Relaxed structures: amorphous Ge20In8Se72

A learned potential made each cell by melting and quenching, and DFT then relaxed it at 0 K.

A cell of the glass, with its volume free (Ge20In8Se72), relaxed in r2SCAN+rVV10:
100
Lattice="14.4826 0 0 0 14.4826 0 0 0 14.4826" pbc="T T T"
Se 6.389 4.547 0.238
Se 13.131 12.776 0.335
Se 1.826 9.679 0.373
In 0.567 4.504 0.704
Se 8.521 0.568 0.787
In 10.247 5.622 1.103
Se 12.886 6.163 1.287
Se 11.4 9.607 1.339
Se 7.311 10.737 1.261
Ge 4.713 3.375 1.569
Se 12.288 2.049 1.864
Ge 7.975 8.622 1.882
Se 6.055 14.409 1.873
In 9.806 2.131 2.494
Ge 13.728 12.931 2.627
Se 3.905 12.937 2.708
Se 8.761 4.468 2.836
Se 3.532 4.986 2.843
Se 1.594 3.667 2.924
Se 10.169 8.35 2.898
Se 0.511 0.405 2.974
Se 5.587 1.8 3.138
Se 0.531 11.013 3.185
Se 6.547 7.416 3.376
In 5.726 11.047 3.358
Se 11.506 12.543 3.475
Se 13.282 6.534 3.563
Se 4.593 8.719 3.557
Se 12.858 4.396 4.633
Se 8.918 0.75 4.672
Se 7.68 11.842 4.875
Se 3.615 13.421 5.04
Ge 1.427 14.418 5.112
Ge 10.972 13.989 5.234
Ge 0.264 11.043 5.53
Se 1.254 2.143 5.967
Se 12.11 1.363 6.185
Se 9.243 4.34 6.291
Se 13.017 9.612 6.313
Se 0.951 6.463 6.448
Se 2.147 9.939 6.445
Ge 9.838 2.09 6.505
Se 4.984 3.101 6.49
Se 14.398 13.189 6.479
Se 6.706 13.164 6.583
Ge 13.355 5.385 6.753
Se 10.466 12.393 6.922
Se 6.504 6.952 7.326
Ge 0.415 8.578 7.36
Ge 3.054 2.124 7.489
Se 11.638 6.847 7.546
Ge 8.613 13.453 7.968
Se 3.483 14.349 8.043
Se 4.374 6.849 8.244
Ge 10.346 5.02 8.305
Se 9.253 9.198 8.346
Se 8.893 1.266 8.504
Se 4.839 10.641 8.458
Se 6.112 3.225 8.554
Se 13.811 3.964 8.585
Se 11.642 3.19 9.118
Se 2.405 3.52 9.291
Ge 7.845 7.433 9.276
Ge 4.461 4.722 9.36
In 7.161 10.505 9.468
Se 12.321 11.724 9.531
Se 14.478 8.68 9.691
Se 14.398 0.646 9.93
Ge 2.024 14.034 9.942
Se 1.784 11.708 10.119
Se 9.013 5.583 10.151
Se 8.346 12.699 10.183
Se 1.761 7.298 10.531
Ge 4.079 11.402 10.539
In 10.529 10.175 10.551
Se 6.891 8.474 11.123
Se 5.167 13.499 11.176
Se 4.601 5.526 11.589
Se 6.594 2.192 11.726
Se 13.292 11.744 11.685
Se 3.264 0.236 11.83
Ge 13.352 14.083 11.811
Se 11.239 0.594 11.974
Se 11.624 8.144 11.961
Se 13.173 5.681 12.426
Se 4.422 9.933 12.399
Ge 0.702 7.055 12.673
Se 9.453 10.997 12.797
Se 14.228 3.5 12.871
Ge 5.104 3.605 12.858
Se 10.187 4.148 13.308
Se 14.433 9.179 13.508
Ge 10.337 9.055 13.71
In 12.015 2.251 13.801
In 8.12 2.625 13.78
Se 3.112 11.313 13.842
Se 0.16 14.358 13.829
Se 2.232 6.233 14.22
Se 3.483 2.455 14.252
Se 8.603 7.43 14.288

A cell of the glass, with its volume free (Ge20In8Se72), relaxed in r2SCAN+rVV10:
100
Lattice="14.4289 0 0 0 14.4289 0 0 0 14.4289" pbc="T T T"
Se 5.874 1.31 0.012
Ge 0.064 9.57 0.016
Se 13.009 4.939 0.233
Ge 3.774 2.235 0.636
Se 8.663 9.901 0.6
Se 12.388 9.832 0.978
Se 3.521 6.415 1.088
Se 2.144 0.707 1.447
Se 9.597 3.5 1.456
Ge 5.627 7.422 1.525
Se 4.966 9.673 1.736
Se 1.759 9.873 1.656
Ge 11.701 4.421 2.119
Ge 7.125 10.295 2.368
Se 4.307 3.689 2.469
Se 6.847 12.61 2.736
Se 10.498 13.805 2.677
Se 0.973 8.167 3.11
Se 11.418 6.53 3.242
In 13.461 9.841 3.373
Se 8.823 2.988 3.625
Se 6.549 6.82 3.646
Ge 2.926 0.69 3.708
Se 12.894 3.101 3.671
Se 4.997 1.845 3.77
Ge 8.746 13.117 4.043
Se 7.886 8.787 4.062
In 10.92 1.481 4.152
Se 13.926 12.338 4.213
Se 3.68 12.871 4.254
Se 3.561 5.813 4.734
Se 10.943 5.285 5.223
Se 1.31 1.164 5.342
Se 1.26 5.224 5.266
Se 11.726 9.271 5.3
Se 7.713 0.402 5.469
Se 9.349 11.412 5.511
Se 2.82 9.498 5.696
In 1.493 13.018 5.835
In 11.89 12.124 5.915
Se 9.302 6.794 6.129
In 5.465 13.558 6.183
Se 11.636 0.406 6.505
Ge 3.292 7.316 6.53
Se 6.784 4.352 6.611
Se 13.49 8.341 6.626
Se 6.145 11.198 6.953
Se 12.263 5.517 7.421
Se 1.441 6.116 7.488
Ge 3.891 10.658 7.457
In 9.3 0.209 7.622
Se 4.541 1.171 7.584
Ge 8.684 5.178 7.798
Se 10.694 3.812 7.979
Se 5.158 7.437 8.004
Se 2.47 12.395 8.177
Ge 6.205 2.748 8.267
Se 12.705 11.759 8.399
Ge 12.453 9.427 8.489
Se 10.204 8.738 8.887
Se 1.242 2.08 9.07
Se 8.358 2.117 9.106
Se 8.853 12.447 9.174
Se 4.194 9.152 9.319
Se 6.557 13.17 9.534
Se 0.243 0.027 9.569
Se 1.323 8.53 9.722
Se 8.071 6.083 9.855
Se 5.023 3.742 10.038
Se 12.985 5.949 10.182
In 3.528 1.629 10.258
Se 10.976 0.675 10.544
Se 13.441 8.32 10.481
Se 6.651 0.489 11.085
In 10.408 5.879 11.078
Ge 10.047 9.463 11.19
Ge 13.243 0.761 11.313
Se 7.751 10.082 11.349
Ge 10.098 13.052 11.263
Se 13.62 3.1 11.504
Se 3.886 6.654 11.538
Se 11.531 11.247 11.768
Ge 2.153 8.19 11.992
Se 3.041 14.189 12.013
Se 9.886 3.773 12.508
Se 2.781 10.428 12.569
Se 10.692 7.863 12.743
Se 0.529 11.115 12.668
Ge 5.246 14.094 12.823
Ge 12.032 3.261 13.273
Se 2.736 3.466 13.298
Se 8.955 13.411 13.294
Se 0.457 7.399 13.418
Ge 7.773 11.351 13.36
Ge 4.177 5.347 13.497
Se 13.464 14.282 13.49
Se 6.48 4.83 13.688
Se 5.481 11.876 13.681
Se 7.113 7.069 14.111
Se 11.708 1.171 14.419

A cell of the glass, with its volume free (Ge20In8Se72), relaxed in r2SCAN+rVV10:
100
Lattice="14.5033 0 0 0 14.5033 0 0 0 14.5033" pbc="T T T"
Se 7.007 2.353 0.173
Ge 7.507 7.524 0.194
Se 12.275 7.283 0.308
Se 13.86 3.942 0.374
Ge 13.3 11.583 0.536
In 4.521 1.419 0.626
Se 9.068 13.236 0.56
Se 14.264 13.79 0.562
Se 8.775 5.603 0.718
Se 8.926 9.251 1.036
Se 5.408 7.462 1.296
Se 3.414 10.718 1.253
Ge 1.201 2.928 1.478
Ge 10.22 7.33 1.514
Ge 13.199 5.72 1.807
Ge 5.829 13.166 1.934
Se 4.678 3.939 1.989
Se 2.504 4.795 2.302
Se 7.938 14.126 2.406
Se 1.353 8.507 2.482
Se 12.516 10.605 2.527
Se 5.403 10.918 2.59
Ge 14.251 14.097 2.891
Se 4.21 0.122 3.002
Se 11.517 4.82 3.245
Se 11.907 14.175 3.313
Se 0.153 6.704 3.449
Se 0.779 1.68 3.496
Ge 0.122 10.357 3.56
Se 10.662 6.932 3.832
Se 1.214 12.456 3.903
Ge 5.246 3.426 4.283
Se 7.191 4.797 4.513
Se 5.632 1.102 4.806
Se 8.084 8.911 4.771
Se 3.762 9.583 4.879
Se 7.383 11.112 5.186
Se 10.106 2.358 5.433
Se 3.429 4.19 5.543
Se 13.782 9.531 5.583
Ge 11.632 13.754 5.63
Se 10.81 11.528 5.903
Se 9.496 0.162 6.11
Ge 8.246 3.595 6.249
Se 2.945 7.944 6.349
Ge 5.306 10.736 6.294
Se 13.462 0.086 6.788
Se 9.134 8.56 6.859
Se 4.867 12.994 6.947
Se 0.643 3.641 7.138
Ge 1.023 9.075 7.136
Se 6.777 2.04 7.273
Se 12.891 4.284 7.337
In 4.736 3.653 7.68
Se 9.414 5.045 7.725
Se 12.274 7.903 7.939
Se 8.011 6.909 8.056
Se 0.01 7.192 8.182
In 11.545 10.76 8.217
Se 1.226 11.146 8.205
In 12.422 1.943 8.323
Se 5.51 9.756 8.463
Ge 5.544 12.092 9.052
Se 7.718 13.083 9.141
Se 5.115 5.705 9.188
Se 9.981 1.546 9.404
Ge 1.048 3.3 9.46
Se 12.812 12.665 9.579
Se 3.327 2.36 9.665
Se 10.171 9.826 10.241
Ge 11.765 8.094 10.323
In 2.49 10.674 10.429
Se 13.95 1.967 10.509
Ge 3.716 4.574 10.691
Se 1.457 5.246 10.797
Se 4.174 12.671 10.812
In 10.842 13.909 10.842
Se 3.51 8.352 10.859
Se 6.173 1.143 11.232
Ge 9.983 3.144 11.278
Se 11.874 4.597 11.334
Se 8.572 12.598 11.322
Se 8.036 4.504 11.364
Se 10.447 6.51 11.417
Se 13.784 8.512 11.393
In 13.101 10.984 11.593
Se 7.06 7.956 12.398
Ge 6.466 3.079 12.451
Se 1.026 11.808 12.461
Se 11.874 0.562 12.898
Se 4.639 4.548 12.855
Se 2.76 7.909 13.029
Se 6.14 10.037 13.007
In 7.577 14.449 13.207
Se 9.956 1.831 13.275
Se 11.484 11.33 13.57
Se 2.156 1.785 14.174
Se 0.648 10.238 14.245
Se 5.198 13.423 14.159
Ge 4.416 9.055 14.336

A cell of the glass, with its volume free (Ge20In8Se72), relaxed in r2SCAN+rVV10:
100
Lattice="14.439 0 0 0 14.439 0 0 0 14.439" pbc="T T T"
In 6.127 14.051 0.188
Se 9.398 2.542 0.61
Se 2.441 2.89 0.917
Se 13.525 2.842 0.971
Se 8.662 13.699 0.983
In 9.102 10.984 1.203
Se 4.808 7.131 1.344
Ge 7.027 8.023 1.333
Se 11.158 7.977 1.352
Ge 2.698 13.311 1.479
Ge 9.926 5.961 1.827
Ge 11.328 2.692 1.93
Se 6.697 10.272 1.871
Se 2.921 11.003 1.962
Se 0.418 13.478 2.13
Se 4.741 14.173 2.47
Ge 13.929 1.169 2.607
Se 6.306 3.865 2.753
In 4.019 2.339 2.889
Se 8.229 6.976 3.114
Se 11.659 0.71 3.181
Se 10.762 10.667 3.164
Se 2.512 5.286 3.298
Ge 4.894 5.761 3.264
Se 10.987 4.542 3.397
Se 14.376 8.326 3.813
Ge 2.098 11.106 4.214
Se 0.684 2.026 4.451
Se 14.211 10.597 4.451
Se 9.942 12.395 4.502
Se 3.379 9.331 5.208
In 6.43 3.061 5.335
Se 5.458 6.875 5.314
Se 2.737 13.14 5.269
Se 4.013 2.268 5.434
Se 6.177 12.237 5.385
Ge 1.518 7.853 5.503
Se 2.013 5.532 5.567
Ge 0.812 0.028 5.797
Se 13.141 13.431 5.841
Se 8.314 1.35 5.862
Ge 8.326 11.317 5.901
Se 8.598 8.947 6.079
Se 7.078 5.49 6.493
Se 11.966 6.115 6.88
Se 12.094 9.68 7.055
Se 12.089 2.327 7.186
Se 6.287 13.793 7.159
Se 1.433 1.235 7.718
Se 0.973 8.348 7.752
Ge 9.828 9.68 7.97
In 13.257 11.987 8.025
Ge 13.152 7.769 8.121
Ge 8.752 1.84 8.16
Se 8.902 11.876 8.179
Ge 11.409 4.286 8.322
Se 8.999 4.193 8.425
Se 4.308 3.452 8.522
Se 4.65 12.535 8.474
Se 10.911 0.924 8.642
Se 1.327 11.734 8.645
Ge 5.742 5.315 8.659
Se 0.527 4.623 8.82
Se 4.399 7.209 8.833
Se 6.043 10.588 9.441
Ge 1.585 13.964 9.354
Se 7.29 8.163 9.56
Se 7.262 0.834 9.724
In 2.778 5.332 9.852
Se 9.648 8.393 9.938
Se 11.809 12.023 10.136
Se 3.89 14.084 10.115
Se 13.235 7.83 10.476
Se 3.97 9.968 10.475
Ge 13.75 5.457 10.64
Se 11.665 4.351 10.671
Se 0.017 0.277 10.939
In 5.521 2.497 10.87
Se 6.779 4.91 10.851
Se 2.949 2.359 11.5
Ge 13.603 12.578 11.572
Se 9.778 0.225 11.832
Se 0.875 10.917 11.762
In 6.27 7.379 11.923
Se 2.362 6.224 12.25
Se 6.432 12.707 12.474
Se 4.495 9.162 12.576
Se 0.441 4.921 12.655
Se 9.761 10.871 13.125
Ge 8.711 12.951 13.081
Se 11.68 0.55 13.23
Se 11.9 7.831 13.566
Se 2.962 13.753 13.606
Ge 3.51 1.68 13.66
Se 5.865 2.12 13.709
Se 8.162 7.65 13.714
Se 12.714 12.956 13.728
Se 14.22 8.02 13.793
Se 0.377 10.283 13.994
Se 9.192 4.813 14.317

A cell of the glass, with its volume free (Ge20In8Se72), relaxed in r2SCAN+rVV10:
100
Lattice="14.2856 0 0 0 14.2856 0 0 0 14.2856" pbc="T T T"
Se 10.504 1.754 0.022
Se 13.246 3.293 0.294
Se 5.064 3.871 0.342
In 6.61 6.184 0.622
Se 2.389 1.64 1.198
Se 9.616 12.399 1.154
Se 10.185 8.17 1.307
Se 6.775 10.075 1.703
Se 1.643 5.467 1.816
Se 7.297 1.884 1.935
Ge 0.775 3.225 1.898
Se 2.987 9.51 1.921
Se 4.417 13.284 1.876
In 10.178 2.92 2.318
Ge 3.894 4.938 2.268
Se 13.798 8.682 2.261
Se 13.504 14.269 2.329
In 13.882 11.659 2.362
Ge 4.711 11.018 2.473
Se 8.458 4.978 2.649
Se 12.099 4.745 2.674
Ge 10.377 6.331 2.815
Se 5.193 6.792 2.807
Ge 11.492 9.093 3.063
In 6.453 14.065 3.28
Se 11.538 11.341 3.575
Se 4.064 3.171 3.82
Se 8.166 12.265 4.12
Se 0.201 2.966 4.221
Ge 0.158 0.591 4.349
Se 10.588 1.171 4.305
Se 0.374 8.806 4.448
Se 1.199 10.989 4.449
Se 11.054 7.544 4.789
Se 4.561 11.148 4.848
Se 7.413 8.517 4.864
Se 2.351 14.156 5.051
Ge 6.835 10.733 5.331
Se 6.906 1.382 5.405
In 5.749 3.929 5.654
Se 3.285 6.095 5.731
Se 10.8 2.761 6.003
Se 8.051 4.865 6.239
Se 13.259 13.809 6.156
Se 3.389 8.297 6.543
Se 5.556 0.077 6.849
In 7.604 7.267 7.104
Ge 1.161 13.669 7.069
Se 9.525 13.524 7.286
Se 3.671 2.916 7.388
Se 14.206 4.323 7.449
Ge 2.218 4.93 7.592
Se 6.929 10.883 7.69
Ge 9.976 1.486 7.871
Se 12.607 9.816 7.864
Ge 7.298 13.195 8.011
Se 2.035 11.709 8.106
Se 10.946 5.575 8.266
Se 14.187 8.205 8.5
Se 8.063 2.512 8.846
Ge 4.02 7.715 8.763
Se 0.94 0.932 8.882
Ge 13.222 6.008 8.862
Se 5.857 6.238 8.857
Se 8.915 8.588 9.038
Se 3.948 12.792 9.003
Se 11.593 1.563 9.629
Se 4.34 2.51 9.598
Se 2.34 6.183 9.574
Se 11.744 10.832 9.797
Ge 3.008 0.542 9.903
Ge 9.992 6.752 10.118
Se 4.459 9.473 10.167
Se 6.872 13.302 10.338
Ge 8.136 1.017 10.684
Se 13.459 12.156 10.721
In 6.71 8.096 10.895
Se 10.352 0.125 11.003
Se 13.138 5.522 11.212
Se 8.209 5.605 11.367
Se 11.794 7.403 11.555
Se 3.132 0.128 12.234
Se 7.006 2.116 12.442
Se 0.959 8.869 12.364
Se 8.154 9.676 12.447
Se 1.909 4.062 12.491
Se 4.176 4.535 12.497
Ge 13.911 10.776 12.64
Se 4.77 11.43 12.856
Se 13.727 1.483 13.023
Ge 1.76 1.796 13.187
Se 5.126 7.64 13.232
Se 11.792 10.361 13.618
Se 8.811 5.496 13.675
Ge 6.198 9.753 13.708
In 2.668 10.253 13.753
Se 7.935 13.061 13.908
Se 11.493 12.706 14.081
Ge 8.243 1.103 14.212
Se 0.782 12.18 14.229

A cell of the glass, with its volume free (Ge20In8Se72), relaxed in r2SCAN+rVV10:
100
Lattice="14.579 0 0 0 14.579 0 0 0 14.579" pbc="T T T"
Se 7.94 0.079 0.057
Se 2.639 13.524 0.08
Se 0.435 3.908 0.167
Ge 8.456 4.008 0.248
Se 0.955 11.946 0.565
Ge 10.075 0.859 0.745
Se 14.011 1.883 0.744
Ge 10.041 10.411 1.417
Se 12.409 10.441 1.418
Se 14.541 7.528 1.542
Se 4.613 1.426 1.603
Se 2.104 4.145 1.81
Ge 6.397 14.527 1.905
Se 3.799 7.442 2.014
Se 5.664 12.272 1.993
Se 12.04 4.814 2.303
Ge 12.593 2.555 2.584
Se 8.142 4.18 2.581
Ge 1.743 6.388 2.588
Se 9.342 8.511 2.648
Se 9.515 12.376 2.614
Se 0.656 12.164 2.885
Se 10.699 1.128 3.023
In 5.92 3.042 3.163
Ge 11.824 11.973 3.158
Se 13.463 13.703 3.173
Se 7.397 0.627 3.98
Se 3.464 10.486 4.002
Ge 3.663 8.133 4.277
Ge 12.231 5.3 4.616
Ge 10.732 8.829 4.634
Se 13.631 2.12 4.711
Se 12.785 7.612 4.687
Se 4.095 3.874 4.765
Se 1.733 6.902 4.925
Se 11.801 10.901 5.246
Se 14.272 4.287 5.342
Se 10.274 4.364 5.496
Se 5.547 7.611 5.559
Se 3.939 13.845 5.657
Ge 6.299 13.967 5.758
Ge 4.416 11.491 5.929
Se 6.814 11.658 5.9
Ge 5.071 5.39 6.307
Se 9.287 8.191 6.325
Se 9.484 0.088 6.849
Se 7.293 4.887 6.826
Se 7.293 0.775 7.415
Se 3.291 10.469 7.724
Se 0.889 1.072 8.024
In 10.808 4.282 8.009
Se 3.519 5.082 8.081
Se 12.471 2.187 8.297
Se 12.626 6.161 8.304
In 10.933 8.402 8.328
Se 12.554 13.355 8.378
Se 3.192 1.021 8.491
Se 6.532 9.07 8.738
Se 13.213 9.645 8.68
Se 9.693 11.144 9.063
In 10.461 0.598 9.208
In 6.967 4.017 9.195
Ge 4.986 10.673 9.403
Se 0.78 3.977 9.549
Ge 11.96 11.356 9.597
Ge 14.46 14.14 9.654
Se 5.766 12.844 9.844
Se 9.351 3.173 9.864
Se 5.791 1.916 10.18
In 4.095 6.44 10.247
Se 1.205 12.326 10.257
Ge 13.439 2.814 10.395
Se 9.783 7.293 10.383
Se 3.538 2.586 10.52
In 3.407 13.661 10.481
In 8.324 9.406 10.587
Ge 13.009 6.248 10.685
Se 6.648 6.105 10.838
Se 2.575 8.453 10.77
Se 0.769 5.875 10.974
Se 9.301 14.248 11.411
Se 4.055 10.136 11.521
Se 13.711 0.786 11.565
Se 12.193 4.27 11.742
Se 12.629 11.818 11.842
Se 12.251 7.964 12.145
Se 3.04 1.012 12.245
Se 3.518 4.865 12.457
Ge 10.739 12.94 12.68
Ge 5.815 5.088 12.878
Se 14.281 9.01 12.876
Se 7.452 10.365 12.872
Se 6.775 3.026 13.456
Se 9.702 10.597 13.521
Se 8.744 6.238 14
Se 1.122 7.586 14.014
Se 10.467 2.897 14.199
Se 4.66 12.345 14.445
Se 6.497 6.72 14.48
Se 11.758 13.942 14.524
